Relaxed structures: amorphous Bi51Zr49 oxide

A learned potential made each cell by melting and quenching, and DFT then relaxed it at 0 K.

A cell of the glass, with its volume free (Bi18O61Zr17), relaxed in r2SCAN+rVV10:
96
Lattice="11.2495 0 0 0 11.2495 0 0 0 11.2495" pbc="T T T"
Bi 8.962 1.202 0.083
Bi 5.184 2.666 0.062
O 2.008 5.27 0.076
O 7.479 6.057 0.19
O 10.449 5.788 0.338
O 0.48 2.601 0.77
O 8.599 3.511 0.845
O 3.178 2.79 0.881
O 5.275 4.542 0.902
Bi 8.961 7.43 1.065
O 1.273 8.367 1.057
O 3.178 11.213 1.059
O 0.323 11.237 1.466
O 7.647 0.545 1.736
Zr 1.842 1.34 1.847
Zr 7.116 4.64 1.84
Bi 3.009 7.801 2.017
Bi 3.225 4.601 2.212
Bi 10.468 4.009 2.378
Bi 10.244 9.902 2.608
O 8.626 5.698 2.654
O 7.531 8.348 2.652
O 6.687 2.989 2.969
O 1.544 3.384 3.018
Bi 5.757 9.556 3.044
O 1.717 6.501 3.238
O 6.153 5.583 3.515
Zr 7.698 1.212 3.623
O 9.453 2.497 3.686
O 3.401 9.022 3.735
O 2.073 0.993 3.8
O 4.153 3.603 3.979
O 0.451 9.512 3.978
O 9.805 7.568 4.075
O 9.122 10.955 4.119
Zr 7.694 6.969 4.176
O 6.293 11.102 4.359
O 10.522 4.795 4.567
O 5.815 8.141 4.623
Zr 0.244 6.586 4.667
Zr 6.014 4 4.846
Bi 2.241 3.041 5.098
Bi 2.001 10.534 5.12
O 7.332 2.495 5.424
O 7.866 5.099 5.481
Bi 3.606 7.374 5.466
Zr 9.296 3.336 5.625
O 1.51 8.025 5.82
O 1.607 5.209 5.867
Bi 9.865 9.649 5.874
O 0.065 11.232 5.976
O 7.91 7.773 6.055
O 0.178 2.916 6.333
O 4.911 4.548 6.529
Bi 6.245 9.641 6.628
O 10.703 6.639 6.698
O 2.345 1.031 6.826
O 4.048 9.007 6.836
O 9.257 1.719 7.035
Zr 8.587 6.242 7.197
O 9.578 4.44 7.44
O 5.933 0.506 7.499
Zr 0.436 4.677 7.475
O 8.449 10.379 7.54
Bi 0.125 1.199 7.732
O 3.041 6.79 7.713
Zr 0.901 7.779 7.773
O 10.929 9.29 7.996
Zr 7.727 1.014 8.148
Zr 4.084 5.002 8.273
Bi 3.749 1.208 8.361
O 2.228 4.099 8.437
O 7.231 5.524 8.538
O 8.681 7.596 8.724
O 6.012 8.707 8.651
Zr 3.952 8.289 8.934
O 0.386 6.174 8.987
O 3.745 10.456 9.3
O 11.07 3.429 9.354
Zr 9.134 9.518 9.448
O 4.59 3.462 9.513
O 4.852 6.479 9.486
O 1.913 8.267 9.544
O 7.965 2.484 9.657
O 2.099 1.522 9.817
Zr 6.84 7.135 9.751
O 7.796 11.177 9.918
O 10.389 11.161 9.95
Bi 9.066 4.361 9.966
Zr 1.537 3.334 10.438
O 10.612 8.592 10.699
Bi 0.982 10.201 10.765
Zr 0.749 6.806 10.886
O 7.809 8.672 10.862
O 4.384 8.539 11.119
Bi 4.878 10.538 11.138

A cell of the glass, with its volume free (Bi18O61Zr17), relaxed in r2SCAN+rVV10:
96
Lattice="11.4056 0 0 0 11.4056 0 0 0 11.4056" pbc="T T T"
O 9.544 3.809 0.418
O 8.184 8.991 0.405
O 1.078 4.206 0.574
O 6.173 4.499 0.686
O 8.531 6.297 0.737
O 3.41 5.737 0.909
O 11.284 9.703 0.894
O 1.674 7.877 1.346
Bi 2.913 3.124 1.511
O 6.07 7.117 1.54
Bi 4.984 9.503 1.497
O 3.196 10.728 1.541
Bi 10.213 5.316 1.836
O 1.498 1.527 1.997
Zr 7.853 8.004 2.17
O 9.806 7.746 2.493
Zr 2.79 6.614 2.678
Zr 0.154 8.631 2.684
Bi 6.688 5.034 2.871
O 2.194 4.543 3
Bi 10.702 1.747 3.13
O 9.137 4 3.136
O 7.06 9.61 3.061
O 3.937 8.308 3.22
Bi 2.654 0.352 3.447
O 3.847 2.381 3.393
O 9.705 11.21 3.45
O 4.679 5.5 3.511
O 0.906 6.866 3.453
O 1.048 10.153 3.671
O 7.647 6.887 4.117
Bi 7.816 11.057 4.441
O 0.957 1.523 4.585
O 6.897 3.689 4.651
Bi 3.366 4.156 4.758
O 10.153 5.752 4.858
O 2.908 6.494 4.994
Bi 4.852 7.504 4.974
O 10.76 8.364 4.969
O 10.031 2.3 5.099
Zr 8.934 4.06 5.25
Zr 0.671 6.519 5.461
Bi 11.203 10.524 5.517
O 1.227 4.548 5.745
Zr 8.967 7.33 5.667
O 8.189 9.323 5.651
Bi 5.927 2.418 6.157
Zr 0.636 2.695 6.243
O 8.706 0.22 6.525
O 4.234 8.88 6.505
O 8.275 5.496 6.674
O 1.688 10.814 6.723
O 1.289 7.941 6.82
O 7.813 2.854 6.867
O 10.31 3.708 6.985
O 5.097 4.22 6.981
O 2.361 2.248 7.24
O 10.712 6.532 7.208
Zr 2.6 9.265 7.497
O 10.544 9.714 7.46
O 11.302 1.371 7.716
Zr 9.304 1.797 7.728
Zr 8.471 9.947 7.735
O 8.365 7.86 7.772
Bi 6.575 5.933 7.998
O 6.579 10.25 8.415
O 5.471 1.774 8.46
Zr 9.994 5.055 8.506
Zr 11.161 8.111 8.457
Zr 1.713 0.743 8.621
Bi 4.033 3.536 8.825
O 3.068 10.652 9.009
O 8.565 0.377 9.1
O 9.188 3.164 9.302
O 1.559 8.365 9.34
O 0.363 4.457 9.352
Bi 5.022 9.067 9.441
O 8.201 5.542 9.453
O 5.934 4.544 9.619
Zr 6.526 0.605 9.671
O 3.619 5.722 9.714
O 9.575 9.207 9.669
O 10.428 6.76 9.856
O 2.119 2.107 10.031
O 6.432 7.375 10.024
O 0.377 11.21 10.028
Zr 8.537 7.497 10.441
Bi 0.074 2.822 10.702
Bi 1.745 6.064 10.744
Zr 7.758 3.822 10.827
O 5.513 10.649 10.8
O 7.139 1.958 10.983
Bi 9.88 10.78 11.08
Zr 5.167 6.094 11.27
O 4.147 8.228 11.332
Bi 1.88 9.776 11.293

A cell of the glass, with its volume free (Bi18O61Zr17), relaxed in r2SCAN+rVV10:
96
Lattice="11.2768 0 0 0 11.2768 0 0 0 11.2768" pbc="T T T"
Bi 10.002 5.085 0.127
O 7.451 9.299 0.079
Zr 2.407 3.973 0.181
Zr 7.817 1.762 0.274
O 4.231 2.934 0.441
O 3.649 0.274 0.629
Bi 5.3 9.872 0.575
O 3.084 8.712 0.722
Zr 9.353 9.698 0.807
O 0.68 0.863 0.924
O 9.769 3.011 0.926
O 7.926 6.123 0.875
Zr 1.929 10.438 0.917
O 3.149 5.904 1.024
Bi 6.169 4.867 1.099
O 0.133 9.37 1.201
O 8.867 0.343 1.25
O 6.818 2.564 1.937
O 10.665 6.114 1.866
Zr 4.819 1.746 1.973
O 1.351 3.657 1.974
O 5.818 11.187 2.234
Bi 11.17 2.163 2.34
O 5.244 8.573 2.423
Zr 3.566 7.337 2.451
O 9.34 8.952 2.689
O 1.888 10.219 3.003
O 3.211 1.346 3.113
O 6.901 5.341 3.136
Bi 8.8 6.555 3.091
O 1.741 7.595 3.171
Zr 0.129 8.977 3.247
O 4.78 3.366 3.387
Bi 0.628 5.56 3.653
Bi 8.121 2.138 3.764
O 9.797 4.598 3.849
O 4.109 6.073 3.865
Bi 6.527 9.907 3.85
O 10.797 7.336 4.391
Bi 2.99 2.948 4.643
Zr 5.625 4.967 4.619
Zr 2.955 11.076 4.562
O 6.768 0.805 4.717
O 10.869 10.316 4.763
O 4.709 9.959 4.885
O 1.367 1.242 4.959
O 7.224 3.433 5.119
O 9.841 2.191 5.547
O 4.036 1.306 5.625
Zr 9.669 4.283 5.921
O 0.325 4.687 5.948
Zr 11.061 0.684 6.033
O 4.707 3.718 6.035
O 8.74 6.085 6.137
O 7.127 8.822 6.216
Bi 9.716 8.918 6.238
O 2.351 10.143 6.186
Zr 5.893 1.916 6.339
O 5.855 6.165 6.29
Bi 1.801 7.323 6.74
O 9.413 10.956 7.047
O 2.816 5.393 7.211
Bi 5.274 9.608 7.177
Zr 7.358 7.002 7.258
O 6.294 0.219 7.423
O 0.281 9.071 7.431
O 6.97 3.181 7.605
O 0.785 0.715 7.823
O 9.924 3.955 8.02
Bi 4.697 4.67 8.031
Bi 1.008 4.403 8.181
O 0.477 6.455 8.212
Zr 2.11 10.355 8.163
O 2.777 8.378 8.313
O 4.549 2.532 8.399
O 9.023 8.294 8.391
O 6.308 8.18 8.78
Bi 8.185 10.845 8.787
O 3.838 11.05 8.897
Zr 8.171 3.709 8.956
O 7.699 5.809 9.005
Bi 10.942 8.333 9.493
O 8.614 1.667 9.584
O 3.322 4.898 9.848
Bi 0.151 1.118 10.013
Zr 4.132 1.458 10.004
O 10.001 10.425 10.106
O 1.374 10.57 10.136
O 2.193 2.236 10.227
Bi 3.567 7.044 10.396
Zr 7.478 7.429 10.399
O 0.696 4.634 10.544
O 6.044 0.982 10.933
O 7.41 3.72 10.858
O 9.46 7.736 11.014
O 5.597 6.88 11.155

A cell of the glass, with its volume free (Bi18O61Zr17), relaxed in r2SCAN+rVV10:
96
Lattice="11.3218 0 0 0 11.3218 0 0 0 11.3218" pbc="T T T"
O 10.259 3.669 0.063
Bi 6.354 5.984 0.191
O 9.852 9.809 0.243
O 4.24 8.935 0.299
Zr 5.985 10.044 0.26
Bi 0.031 6.984 0.472
O 10.686 1.014 0.678
Zr 8.798 0.288 0.793
Zr 0.413 10.381 0.89
O 1.273 3.366 1.042
O 9.107 7.397 1.048
O 7.737 4.284 1.203
O 5.095 0.293 1.338
O 2.933 6.512 1.269
O 7.58 10.089 1.758
O 2.084 11.067 1.816
O 11.307 8.574 2.131
Bi 2.866 4.175 2.179
Bi 10.818 3.81 2.267
Zr 9.25 8.847 2.425
Bi 6.669 2.625 2.457
O 8.437 1.491 2.602
O 10.155 10.785 2.612
Zr 3.717 0.542 2.772
Bi 3.853 7.711 2.809
O 2.977 2.307 3.285
O 1.276 4.575 3.439
O 11.084 2.095 3.534
O 5.575 1.17 3.94
O 2.163 7.769 4.017
O 3.593 10.431 4.136
Zr 9.619 0.593 4.221
O 8.829 8.244 4.224
Bi 1.13 9.783 4.243
O 6.858 3.486 4.364
O 4.305 6.351 4.402
Bi 6.203 10.018 4.711
O 8.073 10.97 5.002
Bi 1.253 2.643 5.057
O 10.558 10.226 5.341
Bi 6.647 5.469 5.378
O 1.573 0.398 5.489
Zr 5.825 2.063 5.806
O 10.342 1.572 5.94
Zr 3.072 7.364 5.927
O 3.772 1.737 6.219
O 7.025 8.599 6.196
O 4.409 8.93 6.178
Zr 9.074 8.959 6.17
O 1.9 9.201 6.247
Zr 3.418 10.83 6.238
O 5.58 11.266 6.346
O 5.468 4.071 6.438
O 11.189 4.084 6.361
O 8.497 4.934 6.434
O 7.665 2.1 6.745
Zr 9.434 3.212 7.038
O 9.999 7.405 7.015
O 1.512 6.605 7.082
O 4.352 6.509 7.255
Bi 11.279 0.274 7.411
O 9.273 10.445 7.653
O 6.705 6.115 7.779
O 1.119 2.25 7.927
Bi 5.732 8.156 7.929
O 2.907 0.017 8.118
Zr 3.13 2.11 8.136
O 3.073 4.215 8.202
Bi 0.972 4.802 8.165
Zr 8.745 6.253 8.183
Zr 5.082 4.801 8.369
Bi 7.867 0.477 8.478
O 5.18 2.526 8.499
Bi 0.834 8.183 8.503
O 9.726 1.653 8.648
O 8.045 8.197 8.605
O 9.438 4.347 8.785
O 3.018 8.693 9.044
O 1.539 6.481 9.832
O 10.339 7.394 9.841
O 4.699 6.289 9.96
O 5.336 11.221 9.987
O 6.252 4.202 10.09
O 3.065 1.842 10.224
Bi 2.994 10.672 10.196
O 8.103 6.003 10.298
O 0.817 11.199 10.262
Bi 0.479 2.142 10.542
Zr 8.624 8.451 10.518
O 7.793 10.504 10.49
Bi 5.273 2.002 10.616
Zr 8.443 3.821 10.67
Zr 3.186 7.413 10.678
O 7.835 1.824 11
O 6.699 8.159 11.138
O 1.279 8.696 11.193
